Relaxed structures from a DFT study of H2S adsorbed on amorphous Si2N2O with 1.7 NH2, 3.4 OH and 3.4 NH per nm²

They can include metastable forms and reference structures, such as a clean host or a free molecule. Learned potentials proposed many of the starting structures, and made any amorphous part.

A slab (H26N38O18SSi35), relaxed in r2SCAN+rVV10 with the first 43 atoms held:
118
Lattice="10.922 0 0 0.0679 10.7905 0 0 0 29" pbc="T T F"
H 0.708 9.594 5
H 10.115 7.177 5.79
N 0.896 10.101 5.853
H 7.609 5.787 5.981
H 4.85 7.588 6.139
H 3.106 3.447 6.18
H 0.412 4.178 6.151
H 6.426 8.573 6.28
H 3.903 5.499 6.486
H 7.761 3.693 6.649
O 9.733 1.228 6.785
H 4.053 0.94 6.923
N 7.094 8.241 6.956
Si 10.594 10.637 6.956
N 2.712 3.195 7.079
Si 4.576 6.609 7.206
Si 7.427 6.565 7.23
Si 10.137 7.73 7.165
N 9.49 9.339 7.226
N 7.232 0.273 7.261
Si 1.631 9.395 7.302
H 3.095 9.39 7.338
N 7.762 3.068 7.436
Si 1.142 3.917 7.402
H 6.286 0.528 7.525
Si 8.35 1.5 7.583
N 0.922 7.84 7.628
Si 3.59 1.934 7.909
Si 7.85 9.495 7.861
N 6.018 6.035 8.082
N 8.939 6.819 8.06
N 0.775 10.541 8.269
N 3.588 7.161 8.469
O 0.424 2.97 8.571
N 1.164 5.246 8.554
Si 1.85 6.815 8.665
O 4.874 2.335 8.835
O 2.588 1.441 9.069
Si 8.107 3.356 9.133
N 8.503 1.684 9.304
N 9.365 4.446 9.44
Si 9.002 6.091 9.548
Si 0.161 4.258 9.594
Si 1.458 0.44 9.608
N 7.651 9.656 9.615
Si 6.161 5.465 9.727
N 6.686 3.828 9.954
Si 3.834 7.179 10.189
Si 7.765 0.536 10.254
Si 5.568 2.564 10.29
O 10.335 6.607 10.294
N 2.103 7.256 10.347
O 2.448 10.034 10.27
N 7.521 6.31 10.382
O 4.795 5.892 10.497
N 0.432 1.042 10.886
N 6.265 1.106 10.965
O 4.39 8.377 11.143
Si 1.803 8.78 11.067
N 0.131 9.108 11.073
O 4.602 3.361 11.303
N 0.42 4.019 11.322
Si 7.953 9.214 11.333
N 8.797 10.731 11.537
Si 10.418 7.642 11.553
Si 10.464 10.615 11.68
Si 0.834 2.417 11.868
Si 7.99 6.412 12.024
N 8.818 7.913 11.977
N 2.452 2.234 12.333
N 6.635 9.344 12.443
Si 5.926 0.194 12.463
Si 3.683 3.377 12.604
Si 10.74 5.075 12.702
N 8.978 5.154 12.749
N 0.361 6.743 12.703
N 2.307 8.683 12.718
Si 3.983 8.988 12.659
N 4.311 10.696 12.761
O 3.169 4.827 13.096
O 10.904 2.149 13.264
N 6.852 6.448 13.272
O 10.726 10.472 13.307
Si 3.246 1.137 13.426
O 6.603 1.05 13.687
Si 6.434 8.091 13.719
Si 1.371 7.678 13.774
N 4.363 2.438 13.897
O 6.744 3.781 13.962
Si 7.725 5.081 13.995
N 4.764 8.219 13.954
Si 0.33 0.878 14.234
N 0.594 4.575 14.155
Si 6.016 2.387 14.414
Si 2.234 5.017 14.45
H 4.226 7.476 14.396
N 2.014 0.683 14.525
H 0.335 3.671 14.519
H 10.79 9.106 14.517
N 2.343 6.68 14.785
O 0.495 8.477 14.899
O 7.28 8.439 15.076
H 2.284 10.767 15.224
H 7.9 7.747 15.345
H 3.351 3.38 15.407
N 8.402 5.398 15.518
H 9.411 5.405 15.59
H 9.545 0.92 15.669
O 10.505 0.971 15.663
O 2.824 4.147 15.696
H 2.182 6.915 15.759
N 6.31 2.203 16.074
H 7.961 5.069 16.364
H 5.618 6.777 16.436
H 6.143 1.318 16.526
H 4.341 5.292 16.617
H 6.176 2.978 16.707
S 5.371 5.801 17.327

A slab (H26N38O18SSi35), relaxed in r2SCAN+rVV10 with the first 43 atoms held:
118
Lattice="10.922 0 0 0.0679 10.7905 0 0 0 29" pbc="T T F"
H 0.708 9.594 5
H 10.115 7.177 5.79
N 0.896 10.101 5.853
H 7.609 5.787 5.981
H 4.85 7.588 6.139
H 3.106 3.447 6.18
H 0.412 4.178 6.151
H 6.426 8.573 6.28
H 3.903 5.499 6.486
H 7.761 3.693 6.649
O 9.733 1.228 6.785
H 4.053 0.94 6.923
N 7.094 8.241 6.956
Si 10.594 10.637 6.956
N 2.712 3.195 7.079
Si 4.576 6.609 7.206
Si 7.427 6.565 7.23
Si 10.137 7.73 7.165
N 9.49 9.339 7.226
N 7.232 0.273 7.261
Si 1.631 9.395 7.302
H 3.095 9.39 7.338
N 7.762 3.068 7.436
Si 1.142 3.917 7.402
H 6.286 0.528 7.525
Si 8.35 1.5 7.583
N 0.922 7.84 7.628
Si 3.59 1.934 7.909
Si 7.85 9.495 7.861
N 6.018 6.035 8.082
N 8.939 6.819 8.06
N 0.775 10.541 8.269
N 3.588 7.161 8.469
O 0.424 2.97 8.571
N 1.164 5.246 8.554
Si 1.85 6.815 8.665
O 4.874 2.335 8.835
O 2.588 1.441 9.069
Si 8.107 3.356 9.133
N 8.503 1.684 9.304
N 9.365 4.446 9.44
Si 9.002 6.091 9.548
Si 0.161 4.258 9.594
Si 1.457 0.441 9.607
N 7.654 9.659 9.616
Si 6.162 5.466 9.729
N 6.687 3.829 9.954
Si 3.833 7.179 10.188
Si 7.766 0.538 10.258
Si 5.568 2.565 10.288
O 10.335 6.607 10.293
N 2.102 7.258 10.347
O 2.448 10.037 10.273
N 7.522 6.31 10.388
O 4.797 5.895 10.499
N 0.425 1.042 10.878
N 6.264 1.108 10.969
O 4.389 8.378 11.143
Si 1.802 8.782 11.066
N 0.131 9.107 11.072
O 4.596 3.366 11.291
N 0.419 4.02 11.32
Si 7.958 9.216 11.331
N 8.799 10.732 11.542
Si 10.421 7.641 11.554
Si 10.467 10.615 11.681
Si 0.828 2.415 11.862
Si 7.997 6.415 12.03
N 8.822 7.915 11.976
N 2.45 2.219 12.309
N 6.637 9.346 12.438
Si 5.925 0.193 12.464
Si 3.672 3.369 12.588
Si 10.742 5.069 12.707
N 0.361 6.74 12.705
N 2.304 8.682 12.718
Si 3.979 8.983 12.658
N 8.978 5.156 12.756
N 4.312 10.686 12.778
O 3.16 4.813 13.087
O 10.887 2.149 13.25
N 6.867 6.457 13.291
O 10.748 10.471 13.306
Si 3.239 1.138 13.424
O 6.609 1.042 13.693
Si 6.445 8.103 13.713
Si 1.376 7.667 13.776
N 4.36 2.433 13.875
O 6.732 3.768 13.935
N 4.762 8.192 13.946
Si 7.713 5.065 13.99
Si 0.331 0.891 14.232
N 0.6 4.568 14.152
H 4.257 7.379 14.299
Si 6.001 2.38 14.398
N 2.009 0.737 14.54
Si 2.242 5 14.457
H 10.822 9.12 14.523
H 0.316 3.687 14.551
N 2.356 6.666 14.764
O 0.505 8.469 14.907
O 7.315 8.534 15.029
H 2.262 0.199 15.366
H 3.324 3.358 15.437
H 7.7 7.796 15.516
N 8.294 5.287 15.571
H 9.536 0.871 15.652
O 10.493 0.969 15.657
O 2.822 4.144 15.706
H 9.255 5.586 15.677
H 2.313 6.918 15.745
H 3.95 9.002 15.855
N 6.274 2.197 16.07
H 8.057 4.606 16.277
H 6.176 1.269 16.457
H 2.106 9.098 16.497
H 5.893 2.874 16.715
S 3.326 9.383 16.998

A slab (H26N38O18SSi35), relaxed in r2SCAN+rVV10 with the first 43 atoms held:
118
Lattice="10.922 0 0 0.0679 10.7905 0 0 0 29" pbc="T T F"
H 0.708 9.594 5
H 10.115 7.177 5.79
N 0.896 10.101 5.853
H 7.609 5.787 5.981
H 4.85 7.588 6.139
H 3.106 3.447 6.18
H 0.412 4.178 6.151
H 6.426 8.573 6.28
H 3.903 5.499 6.486
H 7.761 3.693 6.649
O 9.733 1.228 6.785
H 4.053 0.94 6.923
N 7.094 8.241 6.956
Si 10.594 10.637 6.956
N 2.712 3.195 7.079
Si 4.576 6.609 7.206
Si 7.427 6.565 7.23
Si 10.137 7.73 7.165
N 9.49 9.339 7.226
N 7.232 0.273 7.261
Si 1.631 9.395 7.302
H 3.095 9.39 7.338
N 7.762 3.068 7.436
Si 1.142 3.917 7.402
H 6.286 0.528 7.525
Si 8.35 1.5 7.583
N 0.922 7.84 7.628
Si 3.59 1.934 7.909
Si 7.85 9.495 7.861
N 6.018 6.035 8.082
N 8.939 6.819 8.06
N 0.775 10.541 8.269
N 3.588 7.161 8.469
O 0.424 2.97 8.571
N 1.164 5.246 8.554
Si 1.85 6.815 8.665
O 4.874 2.335 8.835
O 2.588 1.441 9.069
Si 8.107 3.356 9.133
N 8.503 1.684 9.304
N 9.365 4.446 9.44
Si 9.002 6.091 9.548
Si 0.161 4.258 9.594
Si 1.454 0.443 9.61
N 7.652 9.661 9.618
Si 6.16 5.466 9.726
N 6.688 3.83 9.953
Si 3.833 7.181 10.188
Si 7.768 0.54 10.262
Si 5.567 2.568 10.289
O 10.334 6.613 10.291
N 2.101 7.261 10.346
O 2.443 10.037 10.274
N 7.522 6.31 10.379
O 4.797 5.897 10.497
N 0.422 1.038 10.889
N 6.274 1.119 10.984
O 4.393 8.377 11.14
Si 1.799 8.783 11.071
N 0.129 9.112 11.096
O 4.593 3.384 11.278
N 0.416 4.021 11.321
Si 7.958 9.214 11.333
N 8.794 10.731 11.546
Si 10.418 7.64 11.559
Si 10.461 10.62 11.705
Si 0.827 2.417 11.863
Si 7.994 6.409 12.019
N 8.817 7.91 11.979
N 2.453 2.234 12.289
N 6.642 9.341 12.447
Si 5.931 0.192 12.473
Si 3.668 3.388 12.575
Si 10.745 5.07 12.708
N 0.363 6.738 12.703
N 2.308 8.68 12.719
Si 3.982 8.986 12.654
N 4.316 10.69 12.741
N 8.979 5.155 12.751
O 3.157 4.83 13.087
O 10.912 2.158 13.264
N 6.843 6.432 13.258
O 10.706 10.491 13.339
Si 3.248 1.139 13.38
O 6.588 1.022 13.733
Si 6.428 8.075 13.696
N 4.359 2.438 13.845
Si 1.372 7.674 13.776
O 6.751 3.752 13.944
N 4.765 8.216 13.948
Si 7.71 5.062 13.973
N 0.598 4.577 14.161
Si 0.342 0.9 14.252
Si 5.984 2.382 14.404
H 4.226 7.48 14.403
N 2.035 0.685 14.481
Si 2.242 5.013 14.459
H 10.81 9.127 14.487
H 0.323 3.689 14.552
N 2.347 6.68 14.784
O 0.484 8.477 14.889
O 7.331 8.405 15.031
H 2.246 0 15.198
H 3.327 3.362 15.425
H 7.729 7.613 15.423
N 8.297 5.36 15.548
H 9.288 5.565 15.613
O 10.63 1.049 15.713
O 2.832 4.15 15.702
H 2.206 6.917 15.759
H 9.758 0.717 15.996
N 6.174 2.268 16.092
H 7.717 9.897 16.208
H 8.036 4.72 16.285
H 5.986 1.39 16.553
H 5.846 3.028 16.67
S 8.204 10.637 17.237
H 8.912 9.592 17.697
